Relaxed structures: P63/mmc Lu(10-10) on Cmc21 Y3GaO6(110)

2 cells of Lu(10-10) on 1 of Y3GaO6(110), with [0001] along [001]; the film is strained by +1.1% and −1.2% in the plane and −0.2% along its normal. The learned potential PET-MAD placed the film on the substrate, for up to three pairs of terminations. DFT then relaxed up to 6 Å on each side of the interface, with the rest of the substrate held and the rest of the film rigid, and the same atoms of each slab alone.

The interface (6 Ga, 16 Lu, 36 O and 18 Y atoms), relaxed in r2SCAN+rVV10:
76
Lattice="5.3959 0 0 0 7.0733 0 0 0 44.8" pbc="T T F"
O 1.513 6.769 6.897
O 1.373 2.819 7.14
Y 2.256 4.748 7.178
Ga 2.205 1.254 7.629
O 3.992 1.378 7.959
O 3.93 4.736 8.442
Y 5.176 6.663 8.554
O 1.176 4.93 9
Y 5.353 3.001 9.087
O 1.268 1.089 9.318
O 3.994 6.801 10.451
Y 2.69 4.803 10.615
O 3.917 2.923 10.824
O 1.214 3.186 11.123
Y 2.436 1.34 11.224
O 1.395 6.394 11.839
Ga 4.977 6.576 12.001
O 4.008 5.096 12.605
Y 5.145 3.146 12.729
O 4.201 0.837 13.065
O 1.503 1.512 13.603
Y 2.447 6.276 13.94
O 1.31 4.327 14.063
Ga 2.279 2.847 14.667
O 4.099 3.04 14.821
Y 5.145 1.023 15.391
O 3.918 6.235 15.56
O 1.22 6.527 15.792
Y 0 4.613 16.076
O 1.31 2.587 16.245
O 4.008 1.337 17.319
Y 2.698 6.385 17.489
O 3.918 4.471 17.772
O 1.22 4.762 18.005
Y 2.447 2.901 18.173
O 1.402 0.884 18.743
Ga 4.977 1.077 18.897
O 4.008 6.67 19.501
Y 5.145 4.721 19.624
O 4.201 2.412 19.961
O 1.503 3.087 20.499
Y 2.447 0.778 20.836
O 1.31 5.902 20.959
Ga 2.278 4.414 21.531
O 4.09 4.594 21.764
Y 5.136 2.621 22.443
O 3.918 0.78 22.457
O 1.228 1.028 22.695
Y 0.002 6.205 22.951
O 1.32 4.154 23.11
Y 2.659 0.893 24.36
O 4.211 2.767 24.553
O 3.849 6.06 24.562
O 1.178 6.341 24.924
Y 2.424 4.4 25.022
O 1.71 2.351 25.721
Ga 5.243 2.963 26.308
Y 4.973 6.195 26.383
O 3.283 4.577 27.151
O 3.434 0.413 27.541
Lu 2.356 2.312 27.737
Lu 2.254 5.918 28.404
Lu 4.869 4.09 29.011
Lu 4.862 0.767 29.192
Lu 2.088 3.981 31.175
Lu 2.089 0.566 31.294
Lu 4.77 5.834 32.036
Lu 4.772 2.304 32.2
Lu 2.069 2.288 34.189
Lu 2.069 5.824 34.189
Lu 4.771 0.52 35.183
Lu 4.771 4.057 35.183
Lu 2.073 0.517 37.055
Lu 2.073 4.053 37.055
Lu 4.772 2.288 38.049
Lu 4.772 5.824 38.049

The slab of Cmc21 Y3GaO6(110) alone (6 Ga, 36 O and 18 Y atoms), relaxed in r2SCAN+rVV10:
60
Lattice="5.3959 0 0 0 7.0733 0 0 0 33.6" pbc="T T F"
O 1.513 6.769 6.916
O 1.373 2.819 7.159
Y 2.256 4.748 7.197
Ga 2.205 1.254 7.648
O 3.992 1.378 7.978
O 3.93 4.736 8.461
Y 5.176 6.663 8.573
O 1.176 4.93 9.019
Y 5.353 3.001 9.106
O 1.268 1.089 9.337
O 3.994 6.801 10.47
Y 2.69 4.803 10.634
O 3.917 2.923 10.843
O 1.214 3.186 11.142
Y 2.436 1.34 11.243
O 1.395 6.394 11.858
Ga 4.977 6.576 12.02
O 4.008 5.096 12.624
Y 5.145 3.146 12.748
O 4.201 0.837 13.084
O 1.503 1.512 13.622
Y 2.447 6.276 13.959
O 1.31 4.327 14.082
Ga 2.279 2.847 14.687
O 4.099 3.04 14.841
Y 5.145 1.023 15.41
O 3.918 6.235 15.579
O 1.22 6.527 15.811
Y 0 4.613 16.095
O 1.31 2.587 16.264
O 4.008 1.337 17.338
Y 2.698 6.385 17.508
O 3.918 4.471 17.791
O 1.22 4.762 18.024
Y 2.447 2.901 18.192
O 1.402 0.884 18.762
Ga 4.977 1.077 18.916
O 4.008 6.67 19.52
Y 5.145 4.721 19.643
O 4.201 2.412 19.98
O 1.503 3.087 20.518
Y 2.447 0.778 20.855
O 1.31 5.902 20.978
Ga 2.282 4.424 21.556
O 4.096 4.608 21.742
Y 5.141 2.585 22.349
O 3.915 0.741 22.462
O 1.221 0.998 22.752
Y 5.39 6.194 22.963
O 1.306 4.197 23.121
O 3.974 2.84 24.253
Y 2.662 0.925 24.489
O 3.879 6.069 24.585
Y 2.486 4.338 25.014
O 1.237 6.256 25.135
O 1.305 2.542 25.611
Ga 4.911 2.671 25.94
O 4.082 1.105 26.437
Y 4.961 6.247 26.401
O 4.21 4.228 26.675

The strained slab of P63/mmc Lu(10-10) alone (16 Lu atoms), relaxed in r2SCAN+rVV10:
16
Lattice="5.3959 0 0 0 7.0733 0 0 0 23.04" pbc="T T F"
Lu 2.116 2.446 6.528
Lu 2.116 5.982 6.528
Lu 4.814 0.677 7.592
Lu 4.814 4.214 7.592
Lu 2.116 0.677 9.441
Lu 2.116 4.214 9.441
Lu 4.814 2.446 10.475
Lu 4.814 5.983 10.475
Lu 2.116 2.445 12.516
Lu 2.116 5.982 12.516
Lu 4.817 0.678 13.51
Lu 4.817 4.214 13.51
Lu 2.119 0.674 15.382
Lu 2.119 4.211 15.382
Lu 4.818 2.445 16.376
Lu 4.818 5.982 16.376
